Relaxed point defects in FeCo2B (Pnma)

Each is one defect in a periodic cell, named by the atoms that it adds and removes. Nearby atoms may have rearranged, and its site needn't be the most stable one. Unless it was free, the lattice is the bulk crystal's, which may come from another functional.

P in place of one Fe atom (B24Co48Fe23P, net moment 129.8 μB), relaxed in r2SCAN:
96
Lattice="-5.2559 -6.5226 -4.4399 -5.2559 6.5226 -4.4399 0 0 -13.3196" pbc="T T T"
Fe -7.977 -1.626 -19.419
Co -9.543 0.317 -19.199
Co -6.923 -3.63 -18.477
Co -6.921 0.34 -18.426
Co -6.921 2.921 -18.426
B -8.443 1.631 -18.096
P -5.313 -4.892 -17.358
B -7.261 -1.689 -17.387
Fe -5.141 1.631 -17.189
Co -8.775 -0.369 -17.036
Co -6.108 -3.019 -16.278
Co -6.18 -0.376 -16.222
Co -6.18 3.637 -16.222
Fe -7.759 1.631 -16.076
B -4.662 -1.661 -15.863
B -4.662 4.923 -15.863
B -5.774 -4.892 -15.2
B -5.833 1.631 -15.172
Fe -7.958 -1.67 -15.003
Fe -2.721 -1.635 -14.979
Co -9.563 0.33 -14.852
Co -4.288 -3.579 -14.759
Co -4.303 0.343 -14.85
Co -4.303 2.918 -14.85
Co -6.907 -3.608 -14.005
Co -6.941 0.332 -14.011
Co -1.667 0.369 -14.037
Co -6.941 2.93 -14.011
Fe -5.35 -1.611 -13.838
Fe -5.35 4.873 -13.838
B -8.455 1.631 -13.696
B -3.211 1.631 -13.663
B -7.296 -1.627 -12.964
B -2.005 -1.573 -12.947
Fe -5.161 1.631 -12.772
Fe -5.115 -4.892 -12.733
Co -3.519 -2.892 -12.596
Co -8.83 -0.35 -12.643
Co -3.557 -0.323 -12.633
Co -3.557 3.584 -12.633
Co -6.184 -2.911 -11.787
Co -6.206 -0.336 -11.775
Co -0.852 -0.242 -11.838
Co -6.206 3.597 -11.775
Fe -7.796 1.631 -11.664
Fe -2.557 1.631 -11.582
B -4.662 -1.611 -11.445
B -4.662 4.873 -11.445
B -5.834 -4.892 -10.728
B -5.87 1.631 -10.733
Fe -8.003 -1.621 -10.558
Fe -2.702 -1.592 -10.563
Co -4.307 -3.591 -10.412
Co -9.596 0.349 -10.449
Co -4.328 0.346 -10.406
Co -4.328 2.916 -10.406
Co -6.962 -3.595 -9.577
Co -1.651 0.347 -9.565
Co -7.009 0.36 -9.562
Co -7.009 2.901 -9.562
Fe -5.386 -1.612 -9.427
Fe -5.386 4.874 -9.427
B -3.198 1.631 -9.238
B -8.6 1.631 -9.143
B -7.337 -1.586 -8.512
B -2.04 -1.634 -8.524
Fe -5.149 -4.892 -8.388
Fe -5.156 1.631 -8.345
Co -3.574 -2.911 -8.203
Co -8.876 -0.305 -8.175
Co -3.557 -0.335 -8.198
Co -3.557 3.596 -8.198
Co -6.212 -2.907 -7.38
Co -6.205 -0.325 -7.348
Co -0.928 -0.35 -7.347
Co -6.205 3.587 -7.348
Fe -7.778 1.631 -7.153
Fe -2.508 1.631 -7.218
B -4.682 -1.62 -7.04
B -4.682 4.881 -7.04
B -5.887 -4.892 -6.442
B -5.825 1.631 -6.303
Fe -2.747 -1.64 -6.118
Co -4.34 -3.61 -6.009
Co -4.313 0.342 -5.974
Co -4.313 2.919 -5.974
Co -1.706 0.334 -5.137
Fe -5.358 -1.624 -5.019
Fe -5.358 4.885 -5.019
B -3.225 1.631 -4.812
B -2.081 -1.675 -4.072
Co -3.585 -0.366 -3.751
Co -3.585 3.627 -3.751
Co -3.62 -2.956 -3.735
Co -0.957 -0.354 -2.94
Fe -2.556 1.631 -2.803

P in place of one Co atom (B24Co47Fe24P, net moment 130.9 μB), relaxed in r2SCAN:
96
Lattice="-5.2559 -6.5226 -4.4399 -5.2559 6.5226 -4.4399 0 0 -13.3196" pbc="T T T"
Fe -7.994 -1.654 -19.404
P -9.505 0.407 -19.41
Co -6.926 2.919 -18.454
Co -6.954 -3.593 -18.447
Co -6.837 0.359 -18.38
B -8.442 1.635 -18.083
B -7.322 -1.565 -17.354
Fe -5.176 -4.853 -17.27
Co -8.975 -0.323 -17.321
Fe -5.124 1.627 -17.192
Co -6.183 -2.925 -16.222
Co -6.124 -0.367 -16.184
Co -6.251 3.571 -16.218
Fe -7.771 1.55 -16.092
B -4.673 4.732 -15.983
B -4.639 -1.658 -15.877
B -5.884 -4.892 -15.177
B -5.833 1.608 -15.172
Fe -7.995 -1.595 -15.061
Fe -2.718 -1.639 -14.962
Co -4.303 -3.67 -14.857
Co -9.557 0.322 -14.908
Co -4.318 2.905 -14.864
Co -4.287 0.333 -14.827
Co -6.968 -3.577 -14.019
Co -6.937 0.327 -14.002
Co -1.675 0.338 -13.972
Co -6.964 2.899 -14.01
Fe -5.426 4.888 -13.953
Fe -5.347 -1.649 -13.86
B -8.48 1.606 -13.694
B -3.213 1.634 -13.668
B -7.307 -1.621 -13.003
B -2.025 -1.594 -12.913
Fe -5.177 -4.833 -12.754
Fe -5.151 1.636 -12.76
Co -3.592 3.627 -12.652
Co -3.552 -2.932 -12.63
Co -8.831 -0.334 -12.632
Co -3.576 -0.339 -12.614
Co -6.209 -2.901 -11.787
Co -6.204 -0.34 -11.784
Co -6.2 3.62 -11.808
Co -0.845 -0.346 -11.711
Fe -7.787 1.632 -11.651
Fe -2.534 1.635 -11.644
B -4.669 -1.636 -11.453
B -4.677 4.943 -11.514
B -5.839 -4.911 -10.748
B -5.858 1.634 -10.736
Fe -7.985 -1.623 -10.552
Fe -2.746 -1.619 -10.546
Co -4.319 -3.61 -10.418
Co -9.568 0.332 -10.38
Co -4.339 0.353 -10.404
Co -4.334 2.935 -10.428
Co -6.92 -3.607 -9.582
Co -6.94 2.923 -9.569
Co -6.959 0.338 -9.548
Co -1.792 0.375 -9.542
Fe -5.363 -1.629 -9.423
Fe -5.356 4.903 -9.45
B -8.465 1.631 -9.224
B -3.253 1.671 -9.222
B -7.297 -1.614 -8.518
B -2.062 -1.619 -8.531
Fe -5.151 -4.902 -8.341
Fe -5.164 1.637 -8.321
Co -3.575 -2.92 -8.196
Co -3.608 -0.348 -8.171
Co -3.575 3.618 -8.194
Co -8.835 -0.342 -8.077
Co -6.196 -2.924 -7.352
Co -0.968 -0.324 -7.371
Co -6.194 -0.346 -7.325
Co -6.181 3.617 -7.347
Fe -2.533 1.633 -7.206
Fe -7.718 1.654 -7.218
B -4.674 -1.647 -6.989
B -4.662 4.902 -7.003
B -5.833 -4.898 -6.301
B -5.816 1.622 -6.285
Fe -2.727 -1.635 -6.115
Co -4.313 -3.6 -5.972
Co -4.303 2.922 -5.973
Co -4.299 0.335 -5.948
Co -1.688 0.336 -5.126
Fe -5.364 -1.635 -4.962
Fe -5.355 4.884 -4.97
B -3.197 1.636 -4.789
B -2.031 -1.632 -4.087
Co -3.519 3.577 -3.772
Co -3.557 -2.925 -3.745
Co -3.555 -0.352 -3.734
Co -0.936 -0.343 -2.896
Fe -2.512 1.619 -2.751

P in place of one B atom (B23Co48Fe24P, net moment 132.1 μB), relaxed in r2SCAN:
96
Lattice="-5.2559 -6.5226 -4.4399 -5.2559 6.5226 -4.4399 0 0 -13.3196" pbc="T T T"
Fe -7.992 -1.588 -19.44
Co -9.691 0.327 -19.353
Co -6.957 -3.591 -18.473
Co -6.763 0.317 -18.421
Co -6.762 2.947 -18.421
P -8.441 1.633 -18.15
B -7.291 -1.6 -17.426
Fe -5.174 -4.89 -17.226
Co -8.813 -0.346 -17.082
Fe -5.096 1.632 -17.147
Co -6.258 -2.91 -16.258
Co -6.189 -0.35 -16.185
Co -6.189 3.614 -16.185
Fe -7.757 1.632 -15.965
B -4.685 -1.654 -15.903
B -4.684 4.918 -15.903
B -5.912 -4.891 -15.219
B -5.804 1.632 -15.133
Fe -2.736 -1.671 -15
Fe -7.996 -1.617 -14.989
Co -4.436 -3.586 -14.913
Co -9.58 0.34 -14.852
Co -4.29 0.333 -14.844
Co -4.29 2.931 -14.844
Co -6.969 -3.592 -14.015
Co -6.936 0.342 -13.982
Co -1.701 0.333 -14.033
Co -6.936 2.923 -13.982
Fe -5.359 -1.63 -13.861
Fe -5.359 4.894 -13.861
B -8.472 1.632 -13.67
B -3.209 1.632 -13.673
B -2.035 -1.658 -12.986
B -7.301 -1.626 -12.965
Fe -5.252 -4.89 -12.761
Fe -5.14 1.632 -12.767
Co -3.557 -2.912 -12.642
Co -3.562 -0.351 -12.626
Co -8.826 -0.338 -12.626
Co -3.562 3.616 -12.626
Co -6.209 -2.91 -11.782
Co -6.19 -0.342 -11.781
Co -1.002 -0.348 -11.818
Co -6.19 3.606 -11.781
Fe -2.559 1.632 -11.652
Fe -7.776 1.632 -11.646
B -4.667 -1.642 -11.47
B -4.667 4.907 -11.47
B -5.849 -4.891 -10.721
B -5.839 1.632 -10.747
Fe -7.983 -1.618 -10.548
Fe -2.74 -1.641 -10.549
Co -4.324 -3.599 -10.412
Co -4.319 0.34 -10.41
Co -9.568 0.351 -10.417
Co -4.319 2.924 -10.41
Co -6.944 -3.597 -9.564
Co -6.939 0.348 -9.569
Co -1.713 0.334 -9.575
Co -6.939 2.916 -9.569
Fe -5.356 -1.625 -9.43
Fe -5.356 4.889 -9.43
B -8.471 1.632 -9.222
B -3.219 1.632 -9.239
B -7.289 -1.617 -8.52
B -2.045 -1.633 -8.525
Fe -5.152 -4.891 -8.335
Fe -5.145 1.632 -8.348
Co -3.57 -2.92 -8.186
Co -8.817 -0.324 -8.197
Co -3.571 -0.344 -8.186
Co -3.571 3.608 -8.186
Co -6.191 -2.911 -7.35
Co -6.174 -0.334 -7.357
Co -6.175 3.598 -7.356
Co -0.953 -0.349 -7.342
Fe -7.748 1.632 -7.228
Fe -2.52 1.632 -7.213
B -4.663 -1.629 -7.002
B -4.663 4.893 -7.002
B -5.843 -4.89 -6.31
B -5.798 1.632 -6.324
Fe -2.727 -1.64 -6.108
Co -4.313 -3.609 -5.977
Co -4.286 0.338 -5.963
Co -4.286 2.926 -5.963
Co -1.688 0.338 -5.124
Fe -5.334 -1.654 -4.973
Fe -5.334 4.919 -4.974
B -3.202 1.632 -4.796
B -2.033 -1.641 -4.081
Co -3.561 -2.934 -3.757
Co -3.56 -0.358 -3.743
Co -3.56 3.622 -3.744
Co -0.935 -0.347 -2.91
Fe -2.514 1.632 -2.776
